Relaxed surfaces of WTa7Ge16 (P222)

Miller indices refer to the conventional cell with roughly a = 8.8 Å, b = 4.9 Å, c = 8.8 Å. A slab's termination, or an adsorbate's site, needn't be the most stable one. Unless it was free, the lattice is the bulk crystal's, which may come from another functional.

A (311) slab (80 Ge, 35 Ta and 5 W atoms), relaxed in r2SCAN with the first 48 atoms held:
120
Lattice="10.0947 0 0 2.8488 15.6786 0 0 0 25.4568" pbc="T T F"
Ge 3.84 6.033 10.496
Ge 8.887 6.025 10.507
Ge 5.264 13.869 10.5
Ge 10.311 13.865 10.507
Ta 1.208 0.741 10.592
Ta 6.255 0.741 10.592
Ta 2.632 8.58 10.592
W 7.679 8.58 10.592
Ge 5.047 3.296 10.676
Ge 10.095 3.292 10.683
Ge 6.472 11.136 10.676
Ge 11.519 11.128 10.688
Ge 1.318 4.77 12.329
Ge 6.362 4.774 12.332
Ge 2.761 12.605 12.335
Ge 7.767 12.61 12.338
Ta 5.151 7.332 12.425
Ta 10.208 7.316 12.414
Ta 6.574 15.168 12.429
Ta 11.634 15.153 12.418
Ge 2.523 2.036 12.514
Ge 7.572 2.032 12.511
Ge 3.956 9.893 12.517
Ge 8.987 9.861 12.496
Ge 5.047 1.735 12.947
Ge 10.095 1.74 12.94
Ge 6.472 9.574 12.947
Ge 11.519 9.582 12.935
Ta 3.84 4.29 13.031
Ta 8.887 4.29 13.031
W 5.264 12.13 13.031
Ta 10.311 12.13 13.031
Ge 2.632 6.845 13.116
Ge 7.679 6.841 13.123
Ge 4.056 14.685 13.116
Ge 9.104 14.677 13.127
Ge 2.503 0.48 14.778
Ge 7.592 0.475 14.774
Ge 3.946 8.323 14.772
Ge 8.997 8.319 14.769
Ta 1.31 3.038 14.868
Ta 6.369 3.023 14.858
Ta 2.736 10.881 14.865
Ta 7.792 10.865 14.853
Ge 6.572 13.41 14.935
Ge 5.157 5.581 14.95
Ge 10.202 5.585 14.953
Ge 11.635 13.442 14.957
Ge 3.874 2.618 7.466
Ge 8.928 2.643 7.492
Ge 2.464 5.24 7.526
Ge 7.588 5.234 7.518
Ge 5.322 10.432 7.481
Ge 10.37 10.433 7.454
Ge 3.949 13.098 7.489
Ge 8.995 13.093 7.487
Ge 3.991 7.332 7.812
Ge 9.061 7.294 7.794
Ge 5.39 15.201 7.832
Ge 10.443 15.194 7.791
Ta 5.067 0.111 7.9
Ta 10.113 0.126 7.903
Ta 1.454 7.947 7.92
Ta 6.517 7.946 7.919
Ge 1.319 2.394 8.086
Ge 6.365 2.386 8.055
Ge 2.758 10.207 8.058
Ge 7.813 10.198 8.071
Ta 5.085 4.887 8.347
Ta 6.515 12.726 8.337
Ta 11.564 12.725 8.338
W 10.123 4.898 8.405
Ge 3.681 1.184 9.845
Ge 8.722 1.192 9.831
Ge 5.12 9.025 9.847
Ge 10.105 9.027 9.802
Ta 7.584 3.746 10.041
Ta 3.961 11.587 10.02
Ta 9.001 11.591 10.03
Ta 2.545 3.74 10.057
Ge 1.344 6.319 10.092
Ge 6.41 6.342 10.088
Ge 2.771 14.167 10.075
Ge 7.826 14.167 10.076
W 2.859 15.675 15.342
Ta 5.031 0.019 15.414
Ge 2.596 5.294 15.382
Ge 7.647 5.274 15.38
Ta 6.459 7.865 15.433
Ta 11.506 7.871 15.414
Ge 4.034 13.126 15.353
Ge 9.069 13.127 15.374
Ge 3.886 2.581 15.597
Ge 8.952 2.566 15.602
Ge 5.328 10.413 15.626
Ge 10.362 10.435 15.608
Ta 3.92 6.722 17.12
Ta 8.959 6.729 17.111
Ta 5.33 14.559 17.101
Ta 10.37 14.574 17.116
Ge 1.129 1.356 17.383
Ge 6.245 1.399 17.388
W 7.531 3.619 17.444
Ge 2.638 9.226 17.398
Ge 7.68 9.238 17.403
Ta 2.473 3.639 17.527
Ta 3.929 11.506 17.524
Ta 8.982 11.513 17.546
Ge 5.025 4.236 17.6
Ge 10.02 4.234 17.624
Ge 6.45 12.096 17.647
Ge 11.501 12.1 17.613
Ge 3.661 1.179 17.949
Ge 2.833 14.266 17.888
Ge 6.498 6.303 17.958
Ge 1.424 6.352 17.955
Ge 5.124 9.002 17.993
Ge 10.179 9.002 17.971
Ge 7.887 14.191 17.958
Ge 8.688 1.25 18.062

A (111) slab (48 Ge, 21 Ta and 3 W atoms), relaxed in r2SCAN with the first 32 atoms held:
72
Lattice="10.1621 0 0 2.3993 9.8054 0 0 0 26.7581" pbc="T T F"
Ge 2.543 3.211 11.307
Ge 7.622 3.219 11.33
Ge 3.73 8.133 11.342
Ge 8.825 8.123 11.325
Ge 2.404 0.655 11.558
Ge 7.478 0.657 11.554
Ge 3.591 5.561 11.552
Ge 8.685 5.558 11.558
Ge 4.939 2.635 12.521
Ge 10.019 2.612 12.529
Ge 6.136 7.534 12.525
Ge 11.231 7.554 12.523
W 0 0 12.894
Ta 5.081 0 12.894
Ta 1.2 4.903 12.894
Ta 6.281 4.903 12.894
Ta 2.544 1.98 13.853
Ta 7.618 1.971 13.872
Ta 3.733 6.876 13.871
Ta 8.829 6.884 13.856
Ge 3.877 4.248 14.23
Ge 8.97 4.245 14.237
Ge 5.084 9.149 14.234
Ge 10.157 9.15 14.23
Ge 5.223 1.319 15.205
Ge 10.306 1.311 15.182
Ge 6.425 6.223 15.2
Ge 11.493 6.234 15.217
Ge 1.192 3.661 15.427
Ge 6.285 3.658 15.433
Ge 2.404 8.561 15.433
Ge 7.478 8.563 15.429
Ge 8.913 0.45 7.422
Ge 2.245 8.133 7.431
Ge 10.711 2.701 7.551
Ge 10.375 5.163 7.576
Ge 2.793 4.35 8.408
Ge 7.722 4.383 8.436
Ge 4.252 9.378 8.38
Ge 8.961 9.233 8.473
Ta 7.675 1.878 9.145
Ta 8.869 6.706 9.128
Ta 3.704 6.825 9.146
W 2.475 1.917 9.202
Ge 5.064 1.244 9.724
Ge 6.309 6.134 9.828
Ta 11.295 8.751 10.03
Ge 10.229 1.195 10.123
Ta 10.036 3.825 10.064
Ta 5.001 3.863 10.084
Ge 11.406 6.107 10.088
Ta 6.213 8.766 10.093
W 10.155 7.916 16.625
Ge 7.567 0.721 16.663
Ta 3.802 3.031 16.664
Ta 8.9 3.048 16.704
Ta 5.002 7.928 16.665
Ge 8.779 5.72 16.764
Ge 2.498 0.761 16.911
Ge 3.708 5.66 16.914
Ta 5.067 0.062 17.624
Ta 10.142 0.134 17.597
Ta 6.287 4.976 17.621
Ta 11.342 5.012 17.6
Ge 1.08 2.531 18.306
Ge 2.245 7.448 18.265
Ge 5.774 2.463 18.414
Ge 6.966 7.379 18.419
Ge 9.215 8.685 19.105
Ge 8.835 1.604 19.212
Ge 10.101 6.487 19.28
Ge 7.806 3.741 19.352

A (211) slab (64 Ge, 28 Ta and 4 W atoms), relaxed in r2SCAN with the first 36 atoms held:
96
Lattice="10.0947 0 0 -4.8306 12.3725 0 0 0 27.2695" pbc="T T F"
Ge 3.84 2.478 11.727
Ge 8.887 2.488 11.718
Ge 0.107 5.578 11.725
Ge 5.157 5.574 11.721
Ge 2.632 5.197 12.09
Ge 7.679 5.203 12.085
Ge -1.098 8.294 12.083
Ge 3.946 8.297 12.086
Ta 1.424 7.685 12.677
Ta 6.472 7.685 12.677
Ta -2.302 10.773 12.668
Ta 2.736 10.787 12.682
Ge 1.308 0.88 13.25
Ge 6.371 0.907 13.278
Ge 0.217 10.174 13.263
Ge 5.264 10.168 13.269
Ge 3.84 0.52 13.626
Ge 8.887 0.51 13.636
Ge 0.088 3.606 13.638
Ge 5.176 3.601 13.633
Ta 2.632 2.998 14.223
W 7.679 2.998 14.223
Ta -1.105 6.096 14.231
Ta 3.954 6.083 14.218
Ge 1.424 5.476 14.819
Ge 6.472 5.487 14.809
Ge -2.308 8.576 14.816
Ge 2.741 8.572 14.813
Ge 0.217 8.195 15.182
Ge 5.264 8.201 15.176
Ge -3.513 11.293 15.175
Ge 1.531 11.295 15.178
Ta 0.113 1.399 15.76
Ta 5.151 1.413 15.774
Ta -0.991 10.684 15.769
Ta 4.056 10.684 15.769
Ge 5.281 9.443 7.524
Ge 0.151 9.459 7.524
Ge -3.49 11.601 7.941
Ge 1.541 11.631 7.949
Ta 2.762 9.305 8.278
W -2.291 9.351 8.349
Ta 4.063 12.118 8.326
Ge 2.623 2.377 8.415
Ge 7.669 2.394 8.426
Ta -0.989 12.114 8.352
Ge 1.257 4.953 8.917
Ge 6.302 4.975 8.921
Ge 0.068 1.976 9.031
Ge 5.119 2.006 8.994
Ta -1.21 4.49 9.726
Ta 3.838 4.484 9.73
Ge -2.364 7.004 9.665
Ge 2.684 6.973 9.693
Ta 0.157 7.734 9.727
Ta 5.207 7.743 9.73
Ge 4.096 10.264 10.238
Ge -0.961 10.23 10.259
Ge 2.385 0.535 10.433
Ge 7.514 0.527 10.466
Ge -3.519 9.809 10.594
Ge 1.538 9.793 10.596
Ta 5.008 0.015 11.176
W 10.031 0.022 11.234
Ta 1.322 3.049 11.167
Ta 6.373 3.05 11.151
Ge -1.174 3.891 16.341
Ge 2.684 0.769 16.447
Ge 3.878 3.912 16.365
Ge 7.738 0.76 16.456
Ge 1.341 3.525 16.687
Ge 6.404 3.533 16.681
Ge -2.31 6.715 16.839
Ge 2.789 6.729 16.867
Ta 0.219 5.992 17.211
W 5.271 5.969 17.152
Ta 1.531 9.196 17.244
Ta -3.52 9.193 17.251
Ge 0.216 11.663 17.948
Ge 5.259 11.682 17.943
Ge -0.96 8.802 18.051
Ge 4.078 8.848 18.056
Ta 1.285 1.512 18.524
Ta 6.33 1.509 18.511
Ge -2.355 11.349 18.547
Ta 7.701 4.63 18.649
Ge 2.691 11.362 18.567
Ge 3.803 2.105 18.72
Ta 2.629 4.616 18.657
Ge 8.847 2.109 18.756
Ge 6.385 7.276 19.27
Ge 1.353 7.362 19.348
Ge 5.238 4.185 19.403
Ge 0.19 4.128 19.458
Ge -0.999 6.595 19.744
Ge 4.043 6.592 19.689

A (011) slab (48 Ge, 21 Ta and 3 W atoms), relaxed in r2SCAN with the first 24 atoms held:
72
Lattice="8.8818 0 0 0 10.0947 0 0 0 25.696" pbc="T T F"
W 0 0 11.767
Ge 3.071 0 11.767
Ge 5.81 0 11.767
Ta 2.218 2.528 11.757
Ge 5.291 2.523 11.769
Ge 8.038 2.503 11.77
Ta 0 5.047 11.767
Ge 3.063 5.047 11.767
Ge 5.819 5.047 11.767
Ta 2.218 7.566 11.777
Ge 5.291 7.572 11.764
Ge 8.038 7.592 11.764
Ge 0.843 1.308 13.901
Ge 3.591 1.318 13.918
Ta 6.664 1.31 13.929
Ge 1.364 3.84 13.92
Ta 4.441 3.84 13.92
Ge 7.518 3.84 13.92
Ge 0.843 6.371 13.939
Ge 3.591 6.362 13.922
Ta 6.664 6.369 13.911
Ge 1.378 8.887 13.92
Ta 4.441 8.887 13.92
Ge 7.504 8.887 13.92
Ge 2.587 2.485 7.029
Ge 8.365 0.028 7.141
Ge 2.648 7.529 7.066
Ge 6.107 2.425 7.159
Ge 4.962 5.015 7.171
Ge 8.34 4.975 7.166
Ge 6.038 7.496 7.238
Ge 5.019 9.996 7.258
Ta 2.18 5.025 7.561
Ta 8.812 7.583 7.604
Ta 2.206 10.081 7.587
W 8.837 2.529 7.697
Ge 3.694 3.716 9.357
Ge 7.397 6.234 9.432
Ge 3.656 8.767 9.415
Ge 7.416 1.19 9.451
Ta 6.619 3.733 9.549
Ta 4.496 1.229 9.596
Ge 1.449 1.337 9.606
Ge 0.8 3.862 9.629
Ta 4.479 6.293 9.579
Ge 1.452 6.399 9.594
Ta 6.612 8.792 9.567
Ge 0.754 8.928 9.624
W 8.819 7.697 15.946
Ta 2.28 5.17 16.023
Ta 2.28 0.147 16.056
Ge 5.942 2.45 16.111
Ta 0.001 2.639 16.061
Ge 5.219 5.004 16.099
Ge 5.924 7.523 16.081
Ge 5.202 10.028 16.092
Ge 2.882 2.686 16.363
Ge 8.264 5.219 16.46
Ge 2.642 7.722 16.523
Ge 8.392 0.08 16.596
Ta 4.374 1.222 18.115
Ta 6.661 3.743 18.174
Ta 4.319 6.268 18.151
Ta 6.588 8.746 18.181
Ge 1.571 1.331 18.471
Ge 0.058 7.574 18.634
Ge 3.87 8.823 18.63
Ge 7.07 1.213 18.687
Ge 0.36 3.525 18.735
Ge 3.95 3.721 18.654
Ge 1.824 5.641 18.79
Ge 6.831 6.213 18.927
